Relaxed crystal structures

Ca4OI6 (P63mc), relaxed in r2SCAN:
{"group": "P6_3mc", "cell": {"a": 10.247, "c": 7.741}, "sites": [["Ca", "2b", "1/3", "2/3", 0.395], ["Ca", "6c", 0.2105, 0.7895, 0.0125], ["O", "2b", "1/3", "2/3", 0.1057], ["I", "6c", 0.1346, 0.8654, 0.3805], ["I", "6c", 0.4618, 0.5382, 0.7032]]}

NaI (Fm-3m), relaxed in r2SCAN:
{"group": "Fm-3m", "cell": {"a": 6.461}, "sites": [["Na", "4a", 0, 0, 0], ["I", "4b", 0.5, 0.5, 0.5]]}

CaI2 (Pbca), relaxed in r2SCAN:
{"group": "Pbca", "cell": {"a": 14.484, "b": 8.884, "c": 7.946}, "sites": [["Ca", "8c", 0.1286, 0.1181, 0.9013], ["I", "8c", 0.0059, 0.1346, 0.2239], ["I", "8c", 0.2483, 0.1318, 0.5748]]}

Na2Ca5I12 (C2/m), relaxed in r2SCAN:
{"group": "C2/m", "cell": {"a": 16.574, "b": 13.665, "c": 7.859, "beta": 118.06}, "sites": [["Na", "4i", 0.2111, 0, 0.2138], ["Ca", "4g", 0, 0.3304, 0], ["Ca", "2d", 0, 0.5, 0.5], ["Ca", "4h", 0, 0.1622, 0.5], ["I", "4i", 0.1265, 0, 0.7689], ["I", "8j", 0.1224, 0.3369, 0.7865], ["I", "4i", 0.62, 0, 0.2885], ["I", "8j", 0.1219, 0.1796, 0.2985]]}

Na2Ca3I8 (R-3m), relaxed in r2SCAN:
{"group": "R-3m", "cell": {"a": 8.977, "c": 23.424}, "sites": [["Na", "6c", 0, 0, 0.1645], ["Ca", "9e", 0.5, 0, 0], ["I", "6c", 0, 0, 0.4088], ["I", "18h", 0.8292, 0.1708, 0.0775]]}

Na2Ca5I12 (P-1), relaxed in r2SCAN:
{"group": "P-1", "cell": {"a": 7.86, "b": 13.665, "c": 8.622, "alpha": 122.01, "beta": 91.16, "gamma": 89.77}, "sites": [["Na", "2i", 0.0106, 0.1466, 0.4407], ["Ca", "2i", 0.0049, 0.3355, 0.019], ["Ca", "1e", 0.5, 0.5, 0], ["Ca", "2i", 0.5064, 0.1629, -0.0005], ["I", "2i", 0.3576, 0.0846, 0.2466], ["I", "2i", 0.3471, 0.4141, 0.2401], ["I", "2i", 0.3252, 0.7444, 0.2372], ["I", "2i", 0.8399, 0.5846, 0.2398], ["I", "2i", 0.8286, 0.2623, 0.2551], ["I", "2i", 0.8297, 0.9023, 0.2511]]}

Na2Ca5I12 (C2/m), relaxed in r2SCAN:
{"group": "C2/m", "cell": {"a": 44.856, "b": 4.538, "c": 7.839, "beta": 100.25}, "sites": [["Ca", "2a", 0, 0, 0], ["Ca", "4i", 0.583, 0, 0.9116], ["Ca", "4i", 0.166, 0, 0.818], ["Na", "4i", 0.7496, 0, 0.7336], ["I", "4i", 0.5414, 0, 0.1954], ["I", "4i", 0.0416, 0, 0.7161], ["I", "4i", 0.1246, 0, 0.1046], ["I", "4i", 0.6247, 0, 0.6274], ["I", "4i", 0.707, 0, 0.0302], ["I", "4i", 0.208, 0, 0.5472]]}
